Relaxed surfaces of MnFeF5 (Pnma)

Miller indices refer to the conventional cell with roughly a = 7.5 Å, b = 7.8 Å, c = 6.3 Å. A slab's termination, or an adsorbate's site, needn't be the most stable one. Unless it was free, the lattice is the bulk crystal's, which may come from another functional.

A (201) slab (80 F, 16 Fe and 16 Mn atoms), relaxed in r2SCAN+U:
112
Lattice="7.8135 0 0 0 14.7346 0 0 0 26.6707" pbc="T T F"
F 5.86 2.392 7.257
F 1.953 13.458 7.255
F 1.953 10.239 7.353
F 5.86 13.81 7.417
F 1.953 2.593 7.972
F 0.083 4.421 8.158
F 3.824 4.421 8.158
F 5.86 6.307 8.23
F 4.048 8.355 8.181
F 7.672 8.355 8.181
Fe 5.86 0.783 8.296
Fe 1.953 11.908 8.329
Mn 1.953 0.5 8.444
F 3.958 0.68 8.38
F 7.762 0.68 8.38
Mn 5.86 4.126 8.415
Fe 1.953 4.404 8.447
F 1.953 6.339 8.455
Mn 1.953 8.482 8.521
F 0.025 11.867 8.5
F 3.882 11.867 8.5
Fe 5.86 8.131 8.641
Mn 5.86 12.197 8.756
F 5.86 9.984 9.292
F 5.86 2.139 9.766
F 1.953 10.391 9.79
F 1.953 13.3 9.771
F 5.86 14.138 9.892
F 1.953 4.245 10.383
F 1.953 1.206 10.477
F 5.86 4.616 10.472
F 5.86 7.795 10.547
F 1.953 8.036 10.742
F 5.86 11.905 11.104
F 3.965 6.128 11.51
F 7.756 6.128 11.51
Fe 1.953 9.86 11.641
Mn 5.86 9.855 11.563
Fe 1.953 2.647 11.729
Mn 1.953 6.088 11.681
Fe 5.86 6.138 11.692
F 0.056 9.653 11.687
F 3.851 9.653 11.687
Mn 5.86 2.747 11.775
F 0.068 2.787 11.781
F 3.839 2.787 11.781
Mn 1.953 13.755 11.801
F 3.961 13.822 11.835
Fe 5.86 13.751 11.78
F 7.759 13.822 11.835
F 1.953 11.678 12.219
F 5.86 0.794 12.574
F 1.953 1.155 13.006
F 1.953 4.19 12.981
F 5.86 4.7 13.031
F 5.86 7.422 13.1
F 1.953 6.876 13.571
F 1.953 9.597 13.64
F 5.86 10.107 13.689
F 5.86 13.143 13.665
F 1.953 13.503 14.096
F 5.86 2.62 14.452
F 0.054 0.475 14.836
F 3.852 0.475 14.836
Fe 1.953 0.546 14.89
Mn 5.86 0.543 14.87
F 3.975 11.511 14.889
F 7.746 11.511 14.889
Mn 1.953 11.55 14.896
Fe 5.86 11.651 14.941
Fe 5.86 4.438 15.029
F 3.963 4.644 14.983
F 7.758 4.644 14.983
Fe 1.953 8.16 14.979
Mn 5.86 8.209 14.989
Mn 1.953 4.442 15.107
F 0.058 8.17 15.161
F 3.849 8.17 15.161
F 1.953 2.392 15.567
F 5.86 6.262 15.929
F 1.953 6.502 16.124
F 1.953 9.681 16.198
F 5.86 13.092 16.194
F 5.86 10.053 16.288
F 1.953 0.159 16.779
F 5.86 0.997 16.9
F 5.86 3.907 16.88
F 1.953 12.159 16.905
F 1.953 4.314 17.378
Mn 1.953 2.101 17.915
Fe 1.953 6.167 18.03
Mn 5.86 5.815 18.149
F 3.931 2.431 18.171
F 7.789 2.431 18.171
F 5.86 7.959 18.216
Fe 5.86 9.894 18.223
Mn 5.86 13.798 18.227
Fe 5.86 2.39 18.342
Mn 1.953 10.172 18.255
F 0.051 13.618 18.291
F 3.856 13.618 18.291
F 1.953 7.991 18.441
Fe 1.953 13.514 18.375
F 0.141 5.943 18.49
F 3.765 5.943 18.49
F 3.989 9.877 18.512
F 7.731 9.877 18.512
F 5.86 11.705 18.698
F 1.953 0.487 19.253
F 5.86 4.059 19.318
F 5.86 0.84 19.416
F 1.953 11.906 19.414

A (101) slab (60 F, 12 Fe and 12 Mn atoms), relaxed in r2SCAN+U:
84
Lattice="7.8135 0 0 0 9.8078 0 0 0 28.8716" pbc="T T F"
F 4.063 7.983 7.239
F 7.657 7.983 7.239
F 5.86 0.215 7.38
F 1.953 0.33 7.47
Mn 1.953 8.081 7.642
Fe 5.86 8.178 7.808
F 1.953 6.24 8.326
F 5.86 6.34 8.489
Mn 5.86 1.343 9.146
F 5.86 3.389 9.107
Fe 1.953 1.155 9.192
F 0.061 1.121 9.276
F 3.846 1.121 9.276
F 1.953 3.037 9.271
F 1.953 8.832 9.623
F 5.86 8.82 9.589
Mn 1.953 5.016 9.94
Fe 5.86 5.087 9.991
F 3.972 5.129 10.086
F 7.748 5.129 10.086
F 1.953 0.929 11.252
F 5.86 1.046 11.355
F 5.86 6.558 11.401
Fe 1.953 8.699 11.591
F 0.059 8.768 11.597
F 3.848 8.768 11.597
F 1.953 6.746 11.678
Mn 5.86 8.666 11.676
F 5.86 4.033 11.751
F 1.953 4.27 12.008
F 3.969 2.305 12.781
F 7.751 2.305 12.781
Mn 1.953 2.351 12.796
Fe 5.86 2.358 12.77
Fe 1.953 5.681 13.442
Mn 5.86 5.742 13.395
F 0.081 5.8 13.382
F 3.826 5.8 13.382
F 1.953 8.8 13.461
F 5.86 8.164 13.739
F 5.86 3.675 14.234
F 5.86 1.048 14.316
F 1.953 1.366 14.637
F 1.953 3.994 14.555
F 1.953 6.686 15.132
F 5.86 6.049 15.41
Fe 5.86 9.168 15.43
F 3.988 9.049 15.489
F 7.733 9.049 15.489
Mn 1.953 9.108 15.477
F 0.062 2.737 16.091
Fe 1.953 2.683 16.102
F 3.844 2.737 16.091
Mn 5.86 2.691 16.075
F 5.86 0.771 16.863
F 1.953 1.009 17.121
Mn 1.953 6.184 17.196
F 5.86 8.103 17.194
F 3.966 6.082 17.275
F 7.754 6.082 17.275
Fe 5.86 6.151 17.28
F 1.953 3.995 17.517
F 1.953 8.291 17.471
F 5.86 4.113 17.62
F 0.065 9.72 18.786
F 3.841 9.72 18.786
Mn 5.86 0.026 18.932
Fe 1.953 9.763 18.88
F 5.86 6.017 19.249
F 1.953 6.029 19.282
F 5.86 2.005 19.601
F 3.968 3.921 19.596
F 7.752 3.921 19.596
Mn 1.953 3.698 19.725
Fe 5.86 3.886 19.679
F 1.953 1.653 19.765
F 1.953 8.509 20.382
F 5.86 8.61 20.545
Fe 1.953 6.671 21.064
Mn 5.86 6.769 21.229
F 5.86 4.712 21.402
F 1.953 4.827 21.492
F 0.157 6.867 21.632
F 3.75 6.867 21.632

A (100) slab (40 F, 8 Fe and 8 Mn atoms), relaxed in r2SCAN+U:
56
Lattice="6.3487 0 0 0 7.8135 0 0 0 27.8291" pbc="T T F"
F 4.618 0.095 7.015
F 4.618 3.812 7.015
F 2.653 1.953 7.233
F 2.43 5.86 7.309
Fe 4.499 1.953 7.499
Mn 4.453 5.86 7.524
F 6.295 1.953 7.989
F 6.211 5.86 8.514
Mn 1.662 1.953 9.115
Fe 1.696 5.86 9.088
F 1.797 3.971 9.272
F 1.797 7.749 9.272
F 3.992 1.953 9.374
F 3.665 5.86 9.528
F 0.507 1.953 10.897
F 5.028 0.068 10.996
F 5.028 3.838 10.996
F 0.908 5.86 10.985
Fe 4.893 1.953 11.183
Mn 5.005 5.86 11.17
F 3.115 1.953 11.825
F 3.332 5.86 12.399
Fe 1.5 5.86 12.907
Mn 1.398 1.953 12.972
F 5.504 1.953 13.077
F 1.367 3.975 13.053
F 1.367 7.745 13.053
F 5.889 5.86 13.174
F 2.715 1.953 14.656
F 4.542 0.069 14.776
F 4.542 3.838 14.776
F 2.33 5.86 14.752
Fe 4.675 1.953 14.923
Mn 4.573 5.86 14.857
F 0.157 1.953 15.43
F 6.29 5.86 16.004
Fe 1.719 5.86 16.646
Mn 1.831 1.953 16.659
F 4.082 1.953 16.844
F 1.854 3.975 16.833
F 1.854 7.745 16.833
F 3.682 5.86 16.932
F 0.491 1.953 18.301
F 0.818 5.86 18.455
F 4.971 0.064 18.557
F 4.971 3.842 18.557
Fe 4.87 1.953 18.741
Mn 4.837 5.86 18.714
F 3.037 1.953 19.315
F 3.121 5.86 19.841
Mn 1.278 1.953 20.305
Fe 1.324 5.86 20.33
F 5.604 1.953 20.52
F 5.827 5.86 20.596
F 1.443 4.001 20.814
F 1.443 7.719 20.814

A (011) slab (60 F, 12 Fe and 12 Mn atoms), relaxed in r2SCAN+U with the first 32 atoms held:
84
Lattice="7.4757 0 0 0 10.0676 0 0 0 29.3834" pbc="T T F"
Mn 6.58 4.708 12.067
Mn 4.634 9.742 12.067
Mn 2.842 4.447 12.389
Mn 0.896 9.481 12.389
F 4.906 3.879 13.088
F 6.308 8.912 13.088
F 4.76 1.256 13.317
F 6.453 6.29 13.317
F 0.361 3.656 13.362
F 3.377 8.69 13.362
F 1.022 0.96 13.682
F 2.715 5.994 13.682
F 2.748 3.016 14.15
F 0.99 8.05 14.15
Fe 4.663 2.644 14.607
Fe 6.551 7.678 14.607
Fe 0.925 2.507 14.776
Fe 2.813 7.541 14.776
F 6.486 2.136 15.233
F 4.728 7.169 15.233
F 4.76 4.192 15.702
F 6.453 9.226 15.702
F 4.098 1.495 16.021
F 7.115 6.529 16.021
F 1.022 3.895 16.067
F 2.715 8.929 16.067
F 1.168 1.273 16.295
F 2.57 6.307 16.295
Mn 6.58 0.705 16.994
Mn 4.634 5.739 16.994
Mn 2.842 0.443 17.316
Mn 0.896 5.477 17.316
F 6.634 0.698 8.217
F 4.58 5.732 8.217
F 3.142 2.223 8.252
F 0.595 7.256 8.252
F 5.603 3.215 8.802
F 5.61 8.249 8.802
Mn 3.735 4.044 8.925
F 1.839 4.838 8.926
Mn 0.003 9.078 8.925
F 1.899 9.872 8.926
Fe 6.386 1.796 9.733
F 0.84 2.149 9.712
Fe 4.828 6.83 9.733
F 2.897 7.183 9.712
Fe 2.59 1.321 9.794
Fe 1.148 6.354 9.794
F 4.584 0.895 10.178
F 6.63 5.929 10.178
F 6.971 0.195 10.855
F 3.009 2.965 10.861
F 4.243 5.229 10.855
F 0.729 7.999 10.861
F 6.354 2.866 11.27
F 4.86 7.9 11.27
F 2.525 0.28 11.458
F 1.213 5.314 11.458
F 6.263 4.871 17.925
F 4.951 9.905 17.925
F 2.616 2.285 18.113
F 1.122 7.319 18.113
F 6.747 2.187 18.523
F 3.233 4.957 18.528
F 4.467 7.22 18.523
F 0.505 9.991 18.528
F 0.846 4.256 19.206
F 2.892 9.29 19.206
Fe 6.327 3.831 19.589
Fe 4.886 8.865 19.589
F 4.578 3.002 19.671
Fe 2.648 3.355 19.651
F 6.635 8.036 19.671
Fe 1.09 8.389 19.651
F 5.577 0.313 20.457
Mn 7.473 1.107 20.459
F 5.637 5.347 20.457
Mn 3.74 6.141 20.459
F 1.865 1.936 20.581
F 1.873 6.97 20.581
F 6.88 2.929 21.131
F 4.333 7.963 21.131
F 2.896 4.454 21.166
F 0.842 9.487 21.166
